Relaxed structures from a DFT study of the N-terminated rock-salt TiN(111) / Al-terminated θ-CuAl2(110) junction

They can include metastable forms and reference structures, such as a clean host or a free molecule. Learned potentials proposed many of the starting structures, and made any amorphous part.

The stack (Al74Cu44N95Ti76), relaxed in r2SCAN under constraints:
289
Lattice="12.9287 0 0 -6.5787 11.2119 0 0 0 35" pbc="T T F"
N 0.004 0.017 6.5
N 7.823 0.607 6.5
N 2.714 1.197 6.5
N 10.533 1.788 6.5
N 5.423 2.378 6.5
N 0.314 2.968 6.5
N 8.133 3.558 6.5
N 3.024 4.148 6.5
N -2.086 4.738 6.5
N 5.733 5.328 6.5
N 0.624 5.918 6.5
N 8.443 6.508 6.5
N 3.334 7.098 6.5
N -1.776 7.689 6.5
N 6.044 8.279 6.5
N 0.934 8.869 6.5
N -4.175 9.459 6.5
N 3.644 10.049 6.5
N -1.465 10.639 6.5
Ti 9.526 0.409 7.728
Ti 4.416 0.999 7.728
Ti -0.693 1.589 7.728
Ti 7.126 2.179 7.728
Ti 2.017 2.769 7.728
Ti 9.836 3.359 7.728
Ti 4.726 3.949 7.728
Ti -0.383 4.539 7.728
Ti 7.436 5.13 7.728
Ti 2.327 5.72 7.728
Ti -2.783 6.31 7.728
Ti 5.037 6.9 7.728
Ti -0.073 7.49 7.728
Ti 7.746 8.08 7.728
Ti 2.637 8.67 7.728
Ti -2.473 9.26 7.728
Ti 5.347 9.85 7.728
Ti 0.237 10.44 7.728
Ti -4.872 11.031 7.728
N 11.228 0.21 8.957
N 6.119 0.8 8.957
N 1.01 1.39 8.957
N 8.829 1.98 8.957
N 3.719 2.571 8.957
N -1.39 3.161 8.957
N 6.429 3.751 8.957
N 1.32 4.341 8.957
N 9.139 4.931 8.957
N 4.03 5.521 8.957
N -1.08 6.111 8.957
N 6.739 6.701 8.957
N 1.63 7.291 8.957
N -3.48 7.881 8.957
N 4.34 8.472 8.957
N -0.77 9.062 8.957
N 7.049 9.652 8.957
N 1.94 10.242 8.957
N -3.169 10.832 8.957
Ti 0.003 0.012 10.185
Ti 7.822 0.602 10.185
Ti 2.712 1.192 10.185
Ti 10.532 1.782 10.185
Ti 5.422 2.372 10.185
Ti 0.313 2.962 10.185
Ti 8.132 3.552 10.185
Ti 3.022 4.142 10.185
Ti -2.087 4.732 10.185
Ti 5.732 5.322 10.185
Ti 0.623 5.912 10.185
Ti 8.442 6.503 10.185
Ti 3.333 7.093 10.185
Ti -1.777 7.683 10.185
Ti 6.042 8.273 10.185
Ti 0.933 8.863 10.185
Ti -4.177 9.453 10.185
Ti 3.643 10.043 10.185
Ti -1.467 10.633 10.185
N 9.527 0.416 11.42
N 4.399 0.984 11.403
N -0.697 1.59 11.422
N 7.115 2.169 11.402
N 2.008 2.757 11.41
N 9.843 3.356 11.41
N 4.715 3.933 11.391
N -0.38 4.529 11.411
N 7.434 5.116 11.396
N 2.334 5.72 11.396
N -2.778 6.296 11.405
N 5.038 6.901 11.401
N -0.063 7.487 11.41
N 7.748 8.066 11.394
N 2.648 8.686 11.409
N -2.474 9.243 11.4
N 5.341 9.862 11.411
N 0.241 10.433 11.406
N -4.886 11.03 11.409
Ti 6.093 0.783 12.629
Ti 8.805 2.001 12.617
Ti 6.411 3.749 12.621
Ti 1.334 4.353 12.641
Ti 4.048 5.493 12.624
Ti -1.065 6.105 12.624
Ti 6.744 6.69 12.618
Ti 1.669 7.307 12.62
Ti -3.489 7.855 12.631
Ti 4.348 8.477 12.646
Ti 7.047 9.619 12.63
Ti -3.181 10.802 12.633
Ti 11.237 0.227 12.693
Ti 1.004 1.381 12.661
Ti 3.706 2.554 12.654
Ti -1.397 3.16 12.685
Ti 9.134 4.922 12.664
Ti -0.781 9.062 12.653
Ti 1.942 10.259 12.68
N 5.723 5.299 13.842
N 0.634 5.913 13.834
N 12.904 0.024 13.901
N 7.813 0.612 13.853
N 2.701 1.177 13.875
N 10.532 1.798 13.912
N 5.387 2.352 13.853
N 0.31 2.951 13.916
N 8.139 3.553 13.859
N 3.017 4.114 13.855
N -2.086 4.723 13.888
N 8.458 6.476 13.86
N 3.348 7.12 13.851
N -1.775 7.656 13.856
N 6.044 8.289 13.853
N 0.965 8.888 13.884
N -4.187 9.437 13.851
N 3.641 10.058 13.928
N -1.472 10.612 13.861
Ti 7.104 2.167 14.956
Ti 7.426 5.105 15.001
Ti 2.376 5.685 15.013
Ti 5.042 6.907 14.971
Ti 0.018 7.507 15.022
Ti 7.741 8.044 14.985
Ti 4.397 0.899 15.078
Ti 4.653 3.925 15.069
Ti -2.742 6.24 15.077
Ti -2.469 9.26 15.054
Ti -4.941 11.013 15.066
Ti 9.585 0.455 15.173
Ti 1.98 2.857 15.183
Ti 9.87 3.334 15.195
Ti -0.419 4.506 15.153
Ti 2.607 8.798 15.247
Ti 5.31 9.9 15.178
Ti 0.161 10.377 15.169
Ti -0.65 1.61 15.388
N 11.238 0.203 16.246
N 1.099 1.392 16.242
N -1.416 3.192 16.239
N 1.302 4.432 16.18
N 4.1 5.57 16.224
N -0.818 8.988 16.157
N 1.873 10.348 16.213
N 6.146 0.845 16.264
N 8.702 2.01 16.306
N 6.376 3.744 16.346
N -0.983 6.18 16.275
N 1.715 7.202 16.278
N 7.095 9.538 16.261
N -3.292 10.822 16.346
N 3.764 2.439 16.362
N 9.005 4.936 16.369
N -3.442 7.848 16.387
N 4.389 8.356 16.359
N 6.75 6.714 16.46
Al 7.787 0.56 17.293
Al 5.435 2.298 17.315
Al 5.689 5.323 17.289
Al 0.673 5.851 17.28
Al 3.325 7.014 17.321
Al -1.607 7.703 17.265
Al -4.189 9.457 17.322
Al 2.624 1.203 17.358
Al 8.137 3.525 17.418
Al 8.477 6.492 17.422
Al 6.038 8.398 17.404
Cu 11.532 0.481 18.168
Cu -1.56 3.012 18.221
Cu 0.688 1.916 18.935
Cu 7.033 2.045 19.23
Cu 2.46 3.623 19.16
Cu -2.211 5.22 19.209
Cu 4.292 5.359 19.287
Cu -0.367 6.918 19.336
Cu 7.902 8.41 19.311
Cu 1.573 8.539 19.319
Cu 6.681 4.51 19.354
Cu 1.974 6.114 19.357
Cu -2.666 7.718 19.405
Al 9.561 1.61 19.473
Cu 3.47 10.227 19.484
Cu 5.837 9.623 19.597
Cu 1.209 10.99 19.575
Al -4.927 10.938 19.66
Al 0.069 4.278 19.769
Al 4.734 2.869 19.939
Al 3.987 7.758 19.92
Al -0.762 9.399 19.94
Al 8.469 6.01 20.074
Al 12.061 1.058 20.669
Al 10.411 3.638 21.123
Al 1.915 2.127 21.161
Al 6.365 0.679 21.269
Al 7.462 3.269 21.335
Al 2.793 4.841 21.331
Al 6.548 7.886 21.327
Al -2.789 11.194 21.301
Al 5.56 5.354 21.392
Al -1.841 6.423 21.376
Al 0.937 6.961 21.418
Al -3.697 8.531 21.434
Al 1.759 9.681 21.491
Al 4.616 9.826 21.624
Al 9.332 1.046 22.373
Al 4.638 2.628 22.643
Al 0.016 4.221 22.559
Al -5.616 10.638 22.564
Al 3.655 7.423 22.719
Al -0.982 9.051 22.71
Al 8.316 5.841 22.766
Cu 0.496 1.821 23.337
Cu 5.132 0.256 23.434
Cu 11.59 0.297 23.354
Cu 6.995 1.836 23.413
Cu 2.305 3.416 23.366
Cu 8.842 3.395 23.356
Cu -2.283 4.99 23.389
Cu 4.135 5.031 23.44
Cu -0.482 6.619 23.448
Cu -3.299 9.881 23.438
Cu 5.993 6.634 23.453
Cu 1.347 8.254 23.469
Cu 7.813 8.266 23.474
Cu 3.163 9.895 23.514
Al 2.813 1.037 24.164
Al 11.108 2.639 24.164
Al 6.475 4.241 24.164
Al 1.841 5.842 24.164
Al -2.793 7.444 24.164
Al 5.502 9.046 24.164
Al 0.868 10.647 24.164
Al 10.171 0.016 25.518
Al 0.089 0.457 25.518
Al 5.538 1.618 25.518
Al 8.384 2.058 25.518
Al 0.904 3.219 25.518
Al 3.75 3.66 25.518
Al 9.199 4.821 25.518
Al -0.883 5.262 25.518
Al 4.565 6.423 25.518
Al 7.412 6.863 25.518
Al -0.069 8.024 25.518
Al 2.778 8.465 25.518
Al -4.702 9.626 25.518
Al -1.856 10.067 25.518
Al 2.813 1.037 26.872
Al 11.108 2.639 26.872
Al 6.475 4.241 26.872
Al 1.841 5.842 26.872
Al -2.793 7.444 26.872
Al 5.502 9.046 26.872
Al 0.868 10.647 26.872
Cu 5.13 0.236 27.626
Cu 11.595 0.236 27.626
Cu 0.497 1.838 27.626
Cu 6.961 1.838 27.626
Cu 2.327 3.44 27.626
Cu 8.791 3.44 27.626
Cu -2.307 5.041 27.626
Cu 4.158 5.041 27.626
Cu -0.476 6.643 27.626
Cu 5.988 6.643 27.626
Cu 1.355 8.245 27.626
Cu 7.819 8.245 27.626
Cu -3.279 9.846 27.626
Cu 3.185 9.846 27.626
Al 9.278 1.037 28.38
Al 4.644 2.639 28.38
Al 0.01 4.241 28.38
Al 8.305 5.842 28.38
Al 3.672 7.444 28.38
Al -0.962 9.046 28.38
Al -5.596 10.647 28.38

The stack (Al74Cu44N95Ti76), relaxed in r2SCAN under constraints:
289
Lattice="12.9287 0 0 -6.5787 11.2119 0 0 0 35" pbc="T T F"
N 0.004 0.017 6.5
N 7.823 0.607 6.5
N 2.714 1.197 6.5
N 10.533 1.788 6.5
N 5.423 2.378 6.5
N 0.314 2.968 6.5
N 8.133 3.558 6.5
N 3.024 4.148 6.5
N -2.086 4.738 6.5
N 5.733 5.328 6.5
N 0.624 5.918 6.5
N 8.443 6.508 6.5
N 3.334 7.098 6.5
N -1.776 7.689 6.5
N 6.044 8.279 6.5
N 0.934 8.869 6.5
N -4.175 9.459 6.5
N 3.644 10.049 6.5
N -1.465 10.639 6.5
Ti 9.526 0.409 7.728
Ti 4.416 0.999 7.728
Ti -0.693 1.589 7.728
Ti 7.126 2.179 7.728
Ti 2.017 2.769 7.728
Ti 9.836 3.359 7.728
Ti 4.726 3.949 7.728
Ti -0.383 4.539 7.728
Ti 7.436 5.13 7.728
Ti 2.327 5.72 7.728
Ti -2.783 6.31 7.728
Ti 5.037 6.9 7.728
Ti -0.073 7.49 7.728
Ti 7.746 8.08 7.728
Ti 2.637 8.67 7.728
Ti -2.473 9.26 7.728
Ti 5.347 9.85 7.728
Ti 0.237 10.44 7.728
Ti -4.872 11.031 7.728
N 11.228 0.21 8.957
N 6.119 0.8 8.957
N 1.01 1.39 8.957
N 8.829 1.98 8.957
N 3.719 2.571 8.957
N -1.39 3.161 8.957
N 6.429 3.751 8.957
N 1.32 4.341 8.957
N 9.139 4.931 8.957
N 4.03 5.521 8.957
N -1.08 6.111 8.957
N 6.739 6.701 8.957
N 1.63 7.291 8.957
N -3.48 7.881 8.957
N 4.34 8.472 8.957
N -0.77 9.062 8.957
N 7.049 9.652 8.957
N 1.94 10.242 8.957
N -3.169 10.832 8.957
Ti 0.003 0.012 10.185
Ti 7.822 0.602 10.185
Ti 2.712 1.192 10.185
Ti 10.532 1.782 10.185
Ti 5.422 2.372 10.185
Ti 0.313 2.962 10.185
Ti 8.132 3.552 10.185
Ti 3.022 4.142 10.185
Ti -2.087 4.732 10.185
Ti 5.732 5.322 10.185
Ti 0.623 5.912 10.185
Ti 8.442 6.503 10.185
Ti 3.333 7.093 10.185
Ti -1.777 7.683 10.185
Ti 6.042 8.273 10.185
Ti 0.933 8.863 10.185
Ti -4.177 9.453 10.185
Ti 3.643 10.043 10.185
Ti -1.467 10.633 10.185
N 9.513 0.397 11.402
N 4.411 1.003 11.424
N -0.7 1.572 11.404
N 7.115 2.181 11.413
N 2.021 2.755 11.413
N 9.818 3.35 11.398
N 4.722 3.936 11.415
N -0.385 4.517 11.392
N 7.434 5.132 11.401
N 2.325 5.706 11.395
N -2.784 6.309 11.399
N 5.047 6.902 11.401
N -0.069 7.479 11.395
N 7.757 8.088 11.411
N 2.638 8.661 11.389
N -2.472 9.268 11.405
N 5.357 9.846 11.404
N 0.233 10.447 11.41
N -4.87 11.031 11.424
Ti 11.209 0.191 12.644
Ti 0.991 1.386 12.648
Ti 8.809 1.953 12.631
Ti -1.406 3.149 12.609
Ti 9.136 4.919 12.635
Ti 4.035 5.525 12.594
Ti -1.071 6.089 12.587
Ti 6.762 6.715 12.63
Ti 1.646 7.285 12.616
Ti 4.328 8.479 12.638
Ti -0.764 9.037 12.609
Ti 1.942 10.211 12.637
Ti 6.107 0.808 12.668
Ti 3.712 2.567 12.691
Ti 6.432 3.776 12.661
Ti 1.313 4.326 12.657
Ti -3.463 7.896 12.659
Ti 7.048 9.648 12.658
Ti -3.155 10.844 12.679
N 10.506 1.759 13.844
N -2.087 4.715 13.823
N 5.741 5.324 13.839
N 0.626 5.888 13.828
N 3.323 7.088 13.841
N -1.75 7.681 13.823
N 0.94 8.847 13.849
N 7.813 0.6 13.867
N 2.707 1.194 13.938
N 5.411 2.364 13.944
N 0.32 2.949 13.862
N 8.095 3.553 13.879
N 3.014 4.124 13.876
N 8.442 6.527 13.877
N 6.074 8.298 13.873
N -4.172 9.461 13.915
N 3.643 10.029 13.856
N -1.481 10.66 13.893
N -6.578 11.208 13.873
Ti 5.065 6.901 14.945
Ti -0.7 1.609 15.033
Ti 9.755 3.321 15.035
Ti -0.403 4.461 15.048
Ti 2.363 5.647 15.029
Ti -2.796 6.315 15.011
Ti -0.072 7.446 14.953
Ti 0.188 10.456 15.047
Ti 9.507 0.325 15.07
Ti 4.677 3.943 15.137
Ti 2.684 8.701 15.078
Ti 5.286 9.848 15.126
Ti 7.08 2.292 15.235
Ti 7.534 5.17 15.178
Ti 7.851 8.08 15.222
Ti -2.473 9.349 15.161
Ti -4.825 11.016 15.183
Ti 1.936 2.733 15.274
Ti 4.45 1.018 15.427
N 9.22 4.924 16.144
N 0.933 1.324 16.209
N 6.392 3.873 16.216
N 1.258 4.411 16.163
N 4.091 5.576 16.236
N -3.352 7.86 16.165
N -0.717 8.937 16.231
N 11.272 0.265 16.274
N 6.24 0.793 16.269
N 8.857 1.852 16.34
N 3.65 2.622 16.285
N -1.534 3.169 16.266
N 6.674 6.733 16.303
N 4.37 8.379 16.275
N 1.835 10.214 16.256
N -3.151 10.835 16.265
N -1.052 6.081 16.41
N 1.661 7.261 16.449
N 6.924 9.659 16.424
Al 10.539 1.751 17.287
Al -2.201 4.728 17.252
Al 5.757 5.302 17.292
Al 3.398 7.032 17.294
Al -1.818 7.745 17.275
Al 0.893 8.873 17.268
Al 0.011 0.109 17.374
Al 7.806 0.573 17.419
Al 0.7 5.769 17.367
Al 6.035 8.207 17.417
Al 3.21 2.638 18.128
Cu -3.072 11.196 18.362
Cu 5.338 1.689 19.118
Cu 0.856 3.366 19.11
Cu 2.632 5.064 19.14
Cu -5.068 9.711 19.068
Cu 9.972 0.139 19.243
Cu 7.205 3.267 19.183
Cu 11.951 1.598 19.292
Cu 9.078 4.884 19.263
Cu 4.603 6.71 19.278
Cu -0.221 8.123 19.329
Cu -2.659 8.876 19.333
Cu 1.454 9.925 19.35
Cu -1.532 4.067 19.446
Cu -2.046 6.495 19.399
Cu 6.755 5.646 19.455
Al 1.456 0.971 19.64
Al 4.841 4.078 19.833
Al 8.407 7.359 19.759
Al -0.914 10.58 19.765
Al 9.474 2.451 19.919
Al 3.735 8.918 19.88
Al 0.376 5.751 20.035
Al -3.578 10.164 21.143
Al 4.028 1.506 21.222
Al 6.803 1.892 21.218
Al 2.271 3.611 21.216
Al 11.471 0.244 21.302
Al -0.479 2.957 21.31
Al 3.092 6.333 21.275
Al 1.253 8.357 21.325
Al 6.67 9.454 21.264
Al 7.73 4.576 21.376
Al -2.393 5.111 21.449
Al 5.89 6.796 21.394
Al -1.628 7.98 21.412
Al 2.077 11.152 21.391
Al 1.313 0.889 22.484
Al 4.98 4.103 22.614
Al -0.623 10.565 22.596
Al 9.589 2.488 22.711
Al 0.362 5.719 22.741
Al 8.614 7.335 22.655
Al 4.003 8.914 22.654
Cu 3.618 0.121 23.362
Cu 10.101 0.099 23.426
Cu -0.993 1.696 23.402
Cu 5.437 1.717 23.396
Cu 0.86 3.281 23.365
Cu 7.267 3.285 23.417
Cu 2.675 4.906 23.402
Cu 9.097 4.921 23.435
Cu -1.978 6.532 23.429
Cu 4.486 6.506 23.423
Cu 6.312 8.138 23.424
Cu -0.147 8.15 23.413
Cu -4.771 9.74 23.381
Cu 1.677 9.727 23.438
Al 7.776 0.91 24.149
Al 3.142 2.511 24.149
Al -1.492 4.113 24.149
Al 6.803 5.715 24.149
Al 2.17 7.317 24.149
Al -2.464 8.918 24.149
Al 5.831 10.52 24.149
Al 5.052 0.329 25.503
Al 10.5 1.49 25.503
Al 0.418 1.931 25.503
Al 5.866 3.092 25.503
Al 8.713 3.533 25.503
Al 1.233 4.694 25.503
Al 4.079 5.134 25.503
Al -3.401 6.295 25.503
Al -0.555 6.736 25.503
Al 4.894 7.897 25.503
Al 7.74 8.338 25.503
Al 0.26 9.499 25.503
Al 3.107 9.939 25.503
Al -4.374 11.1 25.503
Al 7.776 0.91 26.857
Al 3.142 2.511 26.857
Al -1.492 4.113 26.857
Al 6.803 5.715 26.857
Al 2.17 7.317 26.857
Al -2.464 8.918 26.857
Al 5.831 10.52 26.857
Cu 3.628 0.109 27.61
Cu 10.093 0.109 27.61
Cu 5.459 1.711 27.61
Cu 11.923 1.711 27.61
Cu 0.825 3.312 27.61
Cu 7.29 3.312 27.61
Cu 2.656 4.914 27.61
Cu 9.12 4.914 27.61
Cu -1.978 6.516 27.61
Cu 4.486 6.516 27.61
Cu -0.147 8.117 27.61
Cu 6.317 8.117 27.61
Cu -4.781 9.719 27.61
Cu 1.683 9.719 27.61
Al 1.312 0.91 28.364
Al 9.606 2.511 28.364
Al 4.973 4.113 28.364
Al 0.339 5.715 28.364
Al 8.634 7.317 28.364
Al 4 8.918 28.364
Al -0.633 10.52 28.364

The stack (Al74Cu44N95Ti76), relaxed in r2SCAN under constraints:
289
Lattice="12.9287 0 0 -6.5787 11.2119 0 0 0 35" pbc="T T F"
N 0.004 0.017 6.5
N 7.823 0.607 6.5
N 2.714 1.197 6.5
N 10.533 1.788 6.5
N 5.423 2.378 6.5
N 0.314 2.968 6.5
N 8.133 3.558 6.5
N 3.024 4.148 6.5
N -2.086 4.738 6.5
N 5.733 5.328 6.5
N 0.624 5.918 6.5
N 8.443 6.508 6.5
N 3.334 7.098 6.5
N -1.776 7.689 6.5
N 6.044 8.279 6.5
N 0.934 8.869 6.5
N -4.175 9.459 6.5
N 3.644 10.049 6.5
N -1.465 10.639 6.5
Ti 9.526 0.409 7.728
Ti 4.416 0.999 7.728
Ti -0.693 1.589 7.728
Ti 7.126 2.179 7.728
Ti 2.017 2.769 7.728
Ti 9.836 3.359 7.728
Ti 4.726 3.949 7.728
Ti -0.383 4.539 7.728
Ti 7.436 5.13 7.728
Ti 2.327 5.72 7.728
Ti -2.783 6.31 7.728
Ti 5.037 6.9 7.728
Ti -0.073 7.49 7.728
Ti 7.746 8.08 7.728
Ti 2.637 8.67 7.728
Ti -2.473 9.26 7.728
Ti 5.347 9.85 7.728
Ti 0.237 10.44 7.728
Ti -4.872 11.031 7.728
N 11.228 0.21 8.957
N 6.119 0.8 8.957
N 1.01 1.39 8.957
N 8.829 1.98 8.957
N 3.719 2.571 8.957
N -1.39 3.161 8.957
N 6.429 3.751 8.957
N 1.32 4.341 8.957
N 9.139 4.931 8.957
N 4.03 5.521 8.957
N -1.08 6.111 8.957
N 6.739 6.701 8.957
N 1.63 7.291 8.957
N -3.48 7.881 8.957
N 4.34 8.472 8.957
N -0.77 9.062 8.957
N 7.049 9.652 8.957
N 1.94 10.242 8.957
N -3.169 10.832 8.957
Ti 0.003 0.012 10.185
Ti 7.822 0.602 10.185
Ti 2.712 1.192 10.185
Ti 10.532 1.782 10.185
Ti 5.422 2.372 10.185
Ti 0.313 2.962 10.185
Ti 8.132 3.552 10.185
Ti 3.022 4.142 10.185
Ti -2.087 4.732 10.185
Ti 5.732 5.322 10.185
Ti 0.623 5.912 10.185
Ti 8.442 6.503 10.185
Ti 3.333 7.093 10.185
Ti -1.777 7.683 10.185
Ti 6.042 8.273 10.185
Ti 0.933 8.863 10.185
Ti -4.177 9.453 10.185
Ti 3.643 10.043 10.185
Ti -1.467 10.633 10.185
N 9.531 0.395 11.394
N 4.426 1.006 11.413
N -0.692 1.578 11.389
N 7.126 2.185 11.403
N 2.025 2.765 11.404
N 9.832 3.366 11.409
N 4.726 3.95 11.424
N -0.396 4.529 11.402
N 7.431 5.136 11.423
N 2.32 5.704 11.405
N -2.792 6.314 11.413
N 5.04 6.886 11.415
N -0.091 7.482 11.399
N 7.742 8.067 11.416
N 2.636 8.647 11.394
N -2.473 9.263 11.402
N 5.345 9.835 11.396
N 0.236 10.438 11.4
N -4.861 11.032 11.402
Ti 11.244 0.202 12.617
Ti 0.998 1.398 12.641
Ti 8.836 1.951 12.605
Ti -1.386 3.13 12.634
Ti 1.301 4.324 12.644
Ti -1.098 6.086 12.631
Ti 1.613 7.28 12.613
Ti -0.772 9.051 12.639
Ti 7.055 9.654 12.595
Ti 1.949 10.221 12.59
Ti -3.148 10.845 12.634
Ti 6.134 0.809 12.657
Ti 3.714 2.565 12.658
Ti 6.443 3.762 12.668
Ti 9.13 4.939 12.663
Ti 4.009 5.519 12.652
Ti 6.732 6.7 12.695
Ti -3.478 7.908 12.661
Ti 4.334 8.457 12.663
N 12.921 0.005 13.842
N 7.85 0.598 13.824
N 10.539 1.765 13.847
N 0.599 5.893 13.847
N 0.933 8.848 13.828
N -4.169 9.453 13.843
N 3.645 10.018 13.834
N 2.744 1.217 13.878
N 5.421 2.375 13.908
N 0.315 2.946 13.855
N 8.123 3.576 13.876
N 3.019 4.127 13.878
N -2.094 4.731 13.861
N 5.724 5.33 13.938
N 8.429 6.497 13.946
N 3.342 7.082 13.87
N -1.813 7.686 13.882
N 6.033 8.255 13.883
N -1.465 10.659 13.883
Ti -4.846 11.028 14.945
Ti 9.529 0.364 14.964
Ti 9.784 3.377 15.038
Ti 2.319 5.743 15.041
Ti -0.153 7.458 15.04
Ti 5.38 9.779 15.033
Ti 0.228 10.45 15.024
Ti -0.648 1.62 15.075
Ti 7.128 2.269 15.143
Ti 1.955 2.773 15.134
Ti -0.4 4.458 15.056
Ti 7.696 8.082 15.144
Ti 2.616 8.594 15.05
Ti 4.522 0.997 15.235
Ti 4.78 3.936 15.187
Ti -2.834 6.43 15.236
Ti -2.371 9.305 15.182
Ti 4.958 6.865 15.301
Ti 7.461 5.156 15.426
N 6.245 0.787 16.173
N 8.884 1.867 16.228
N -1.49 3.135 16.245
N 6.446 3.745 16.15
N 3.955 5.454 16.214
N -3.514 8.004 16.221
N 4.277 8.541 16.17
N -0.684 9.059 16.153
N 1.027 1.296 16.259
N 1.368 4.398 16.29
N 9.257 4.923 16.255
N -1.061 5.986 16.332
N 6.672 6.757 16.318
N 1.482 7.304 16.277
N 7.117 9.707 16.255
N -3.235 10.858 16.299
N 1.968 10.225 16.428
N 11.248 0.188 16.455
N 3.575 2.572 16.472
Al 7.776 0.703 17.289
Al 10.499 1.811 17.273
Al 0.613 5.879 17.27
Al 0.825 8.864 17.268
Al -4.14 9.425 17.313
Al -6.523 11.164 17.294
Al 2.671 1.11 17.4
Al 3.043 4.26 17.399
Al -2.096 4.694 17.376
Al 3.714 9.891 17.378
Al 6.265 6.95 18.177
Cu 6.611 4.569 19.143
Cu 3.904 7.783 19.142
Cu 4.689 2.959 19.201
Cu 5.703 9.422 19.183
Cu -1.781 3.047 19.312
Cu 0.103 4.532 19.31
Cu 2.005 6.052 19.291
Cu 8.44 6.176 19.257
Cu -2.666 7.771 19.262
Cu -0.77 9.32 19.292
Cu -5.29 11.108 19.287
Cu 9.427 1.306 19.374
Cu 7.058 2.125 19.359
Cu -3.085 10.176 19.397
Cu 1.543 8.526 19.508
Cu 1.028 10.935 19.481
Al 4.344 5.372 19.701
Al 5.203 0.587 19.861
Al 0.467 2.095 19.94
Al 8.89 3.804 19.85
Al -5.009 8.544 19.9
Al -0.389 6.889 19.957
Al 3.455 10.167 20.082
Al 3.414 2.699 21.333
Al 6.159 3.273 21.323
Al 1.6 4.683 21.344
Al 7.068 5.935 21.326
Al -3.026 6.364 21.3
Al 2.584 7.369 21.345
Al 5.32 8.029 21.284
Al 6.151 10.742 21.309
Al 2.576 0.059 21.394
Al 10.901 1.562 21.368
Al -1.233 4.334 21.404
Al -2.158 9.093 21.406
Al 8.046 1.181 21.476
Al 0.665 9.552 21.505
Al 4.377 5.323 22.559
Al 5.339 0.56 22.706
Al 0.717 2.14 22.717
Al 9.013 3.779 22.667
Al -4.891 8.537 22.665
Al -0.282 6.926 22.759
Al 3.426 10.153 22.797
Cu 2.062 6.132 23.445
Cu 8.509 6.154 23.448
Cu 3.908 7.722 23.429
Cu 3.022 1.35 23.468
Cu 9.507 1.366 23.475
Cu -1.607 2.949 23.481
Cu 4.858 2.96 23.457
Cu 0.229 4.536 23.474
Cu 6.68 4.56 23.451
Cu -2.595 7.735 23.457
Cu 5.734 9.338 23.453
Cu -0.769 9.359 23.484
Cu -5.38 10.937 23.465
Cu 1.092 10.961 23.494
Al 11.81 0.539 24.201
Al 7.177 2.141 24.201
Al 2.543 3.743 24.201
Al -2.091 5.344 24.201
Al 6.204 6.946 24.201
Al 1.57 8.548 24.201
Al -3.063 10.149 24.201
Al 1.606 1.12 25.555
Al 4.452 1.56 25.555
Al 9.901 2.721 25.555
Al -0.181 3.162 25.555
Al 5.267 4.323 25.555
Al 8.114 4.764 25.555
Al 0.633 5.925 25.555
Al 3.48 6.365 25.555
Al -4 7.526 25.555
Al -1.154 7.967 25.555
Al 4.295 9.128 25.555
Al 7.141 9.569 25.555
Al -0.339 10.73 25.555
Al 2.507 11.171 25.555
Al 11.81 0.539 26.909
Al 7.177 2.141 26.909
Al 2.543 3.743 26.909
Al -2.091 5.344 26.909
Al 6.204 6.946 26.909
Al 1.57 8.548 26.909
Al -3.063 10.149 26.909
Cu 3.029 1.34 27.662
Cu 9.494 1.34 27.662
Cu -1.604 2.942 27.662
Cu 4.86 2.942 27.662
Cu 0.226 4.543 27.662
Cu 6.69 4.543 27.662
Cu 2.057 6.145 27.662
Cu 8.521 6.145 27.662
Cu -2.577 7.747 27.662
Cu 3.887 7.747 27.662
Cu -0.746 9.348 27.662
Cu 5.718 9.348 27.662
Cu -5.38 10.95 27.662
Cu 1.084 10.95 27.662
Al 5.346 0.539 28.416
Al 0.712 2.141 28.416
Al 9.007 3.743 28.416
Al 4.374 5.344 28.416
Al -0.26 6.946 28.416
Al -4.894 8.548 28.416
Al 3.401 10.149 28.416
